Relaxed surfaces of InAlSn4Na2 (C2)

Miller indices refer to the conventional cell with roughly a = 6.5 Å, b = 11.2 Å, c = 6.2 Å, beta = 90.3°. A slab's termination, or an adsorbate's site, needn't be the most stable one. Unless it was free, the lattice is the bulk crystal's, which may come from another functional.

A (110) slab (3 Al, 3 In, 6 Na and 12 Sn atoms), relaxed in r2SCAN with the first 8 atoms held:
24
Lattice="6.319 0 0 0.0077 6.5155 0 0 0 29.7769" pbc="T T F"
Na 1.54 6.017 13.014
Al 3.159 2.379 13.425
Sn 5.186 4.208 13.373
Sn 4.188 0.119 14.653
Sn 1.133 3.268 15.024
In 6.311 0.966 16.331
Sn 2.123 5.606 16.458
Na 4.779 3.882 16.763
Sn 5.435 0.913 7.418
Na 1.175 3.288 7.74
Al 3.641 5.661 8.395
Sn 4.181 3.076 8.976
Sn 1.191 6.43 9.363
In 6.248 4.187 10.705
Sn 2.088 2.237 10.872
Na 5.033 0.848 11.236
Na 1.829 2.527 18.424
Sn 5.128 1.104 18.968
Al 3.081 5.718 19.054
Sn 4.134 3.485 20.374
Sn 1.087 0.273 20.663
In 0.395 4.148 21.501
Na 4.4 0.027 22.014
Sn 2.301 2.294 22.413

A (001) slab (4 Al, 4 In, 8 Na and 16 Sn atoms), relaxed in r2SCAN with the first 14 atoms held:
32
Lattice="6.4485 0 0 0 11.3235 0 0 0 27.4579" pbc="T T F"
Sn 5.4 4.28 11.603
Sn 2.176 9.942 11.603
Na 2.146 5.628 12.195
Na 5.37 11.289 12.195
Sn 2.262 1.36 12.593
Sn 5.486 7.022 12.593
In 6.433 2.713 13.729
In 3.209 8.375 13.729
Sn 4.157 1.36 14.864
Sn 0.932 7.022 14.864
Na 4.272 5.628 15.263
Na 1.048 11.289 15.263
Sn 1.018 4.28 15.854
Sn 4.243 9.942 15.854
Na 0.662 10.298 8.008
In 1.344 2.046 8.21
Sn 4.256 1.117 8.437
Sn 1.695 7.373 8.794
Na 4.704 6.188 9.018
Sn 1.176 4.58 9.549
Sn 4.104 9.669 9.509
Al 3.298 2.832 10.529
Al 6.442 8.562 10.613
Al 3.201 2.9 16.845
Al 6.344 8.494 16.929
Sn 5.538 4.007 17.948
Sn 2.018 10.241 17.909
Na 4.939 0.527 18.439
Sn 1.499 1.712 18.664
Sn 5.387 6.778 19.021
In 1.85 7.707 19.248
Na 2.532 4.636 19.449

A (001) slab (4 Al, 4 In, 8 Na and 16 Sn atoms), relaxed in r2SCAN with the first 14 atoms held:
32
Lattice="6.4485 0 0 0 11.3235 0 0 0 27.4579" pbc="T T F"
Sn 5.4 4.28 11.603
Sn 2.176 9.942 11.603
Na 2.146 5.628 12.195
Na 5.37 11.289 12.195
Sn 2.262 1.36 12.593
Sn 5.486 7.022 12.593
In 6.433 2.713 13.729
In 3.209 8.375 13.729
Sn 4.157 1.36 14.864
Sn 0.932 7.022 14.864
Na 4.272 5.628 15.263
Na 1.048 11.289 15.263
Sn 1.018 4.28 15.854
Sn 4.243 9.942 15.854
Na 0.647 10.228 7.953
In 1.291 1.934 8.35
Sn 4.28 1.124 8.418
Sn 1.729 7.357 8.848
Na 4.731 6.176 9.016
Sn 1.173 4.559 9.532
Sn 4.113 9.678 9.506
Al 3.315 2.814 10.52
Al 6.442 8.569 10.619
Al 3.201 2.907 16.839
Al 6.328 8.476 16.938
Sn 2.021 10.221 17.926
Sn 5.529 4.016 17.952
Na 4.911 0.515 18.442
Sn 1.465 1.695 18.609
Sn 5.363 6.786 19.039
In 1.903 7.595 19.108
Na 2.547 4.566 19.505

A (110) slab (6 Al, 6 In, 12 Na and 24 Sn atoms), relaxed in r2SCAN with the first 22 atoms held:
48
Lattice="6.5155 0 0 -0.015 12.6379 0 0 0 31.6307" pbc="T T F"
Na 6.012 4.787 13.014
Na 6.004 11.106 13.014
Sn 4.207 1.138 13.373
Al 2.375 3.162 13.425
Sn 4.2 7.457 13.373
Al 2.368 9.481 13.425
Sn 0.117 2.131 14.653
Sn 0.109 8.45 14.653
Sn 3.262 5.19 15.024
Sn 3.254 11.509 15.024
In 0.966 0.009 16.331
In 0.959 6.328 16.331
Sn 5.601 4.203 16.458
Sn 5.594 10.521 16.458
Na 3.88 1.544 16.763
Na 3.872 7.863 16.763
Na 2.82 4.798 18.617
Na 2.813 11.117 18.617
Sn 1.016 1.15 18.977
Al 5.7 3.174 19.028
Sn 1.008 7.469 18.977
Al 5.692 9.493 19.028
Sn 0.855 7.196 7.461
Sn 0.827 0.825 7.593
Na 3.25 5.154 7.726
Al 5.554 8.984 8.375
Al 5.573 2.68 8.474
Sn 2.993 2.139 8.992
Sn 2.998 8.491 8.99
Sn 6.362 5.137 9.402
Sn 6.384 11.355 9.426
In 4.155 0.072 10.66
In 4.107 6.419 10.703
Sn 2.191 4.242 10.893
Sn 2.221 10.564 10.892
Na 0.792 1.278 11.229
Na 0.766 7.645 11.204
Sn 3.435 8.425 20.275
Sn 3.424 2.167 20.37
Sn 0.252 5.159 20.601
Sn 0.093 11.558 20.604
In 4.309 6.011 21.656
In 4.008 12.324 21.665
Na 6.51 1.966 22.036
Sn 2.104 10.269 22.285
Sn 2.334 4.039 22.397
Na 1.521 7.161 22.715
Na 5.305 9.526 22.705

A (130) slab (4 Al, 4 In, 8 Na and 16 Sn atoms), relaxed in r2SCAN with the first 16 atoms held:
32
Lattice="6.319 0 0 0.0231 11.2079 0 0 0 26.4887" pbc="T T F"
Sn 4.211 4.3 10.667
Al 3.183 6.871 10.734
Na 4.795 0.86 11.119
Sn 5.209 8.481 11.604
Sn 2.138 2.507 11.717
Na 1.563 10.227 12.197
In 0.015 4.195 12.544
Sn 1.156 6.841 12.564
Sn 4.219 9.942 13.925
Al 3.167 1.306 13.991
Na 4.803 6.503 14.377
Sn 5.193 2.916 14.861
Sn 2.146 8.149 14.974
Na 1.547 4.662 15.454
Sn 1.141 1.276 15.821
In 0.023 9.837 15.802
Al 3.421 1.255 8.049
Sn 3.908 9.807 8.016
Na 5.27 6.636 8.143
Sn 5.296 3.188 8.182
Na 1.978 4.393 8.327
Sn 2.06 7.725 8.346
In 0.161 9.722 9.218
Sn 1.025 1.29 9.271
Sn 4.082 4.255 17.263
Al 3.31 6.955 17.263
Na 5.192 1.026 18.098
Sn 5.112 8.821 18.251
Sn 2.24 2.198 18.373
Sn 0.864 6.96 18.431
Na 2.12 10.055 18.392
In 0.256 4.199 18.635

A (010) slab (3 Al, 3 In, 6 Na and 12 Sn atoms), relaxed in r2SCAN with the first 12 atoms held:
24
Lattice="6.319 0 0 0.0154 6.4485 0 0 0 31.8052" pbc="T T F"
Na 1.54 2.158 13.072
Na 4.795 4.291 13.072
Sn 4.196 1.039 14.419
Sn 2.138 5.41 14.419
Al 3.167 3.224 15.775
In 0 0 15.986
Sn 1.141 2.274 17.34
Sn 5.193 4.174 17.34
Na 4.787 1.067 18.733
Na 1.547 5.382 18.733
Sn 2.131 2.186 20.081
Sn 4.204 4.263 20.081
Na 0.839 5.501 8.161
Sn 1.992 2.102 8.393
Sn 3.752 4.115 9.312
Al 3.096 0.211 10.131
In 6.314 3.171 10.237
Sn 5.185 0.963 11.7
Sn 1.153 5.475 11.678
Al 3.168 0.031 21.466
In 6.241 3.014 21.739
Sn 0.687 5.697 22.394
Na 3.109 3.515 23.169
Sn 4.994 0.945 23.383
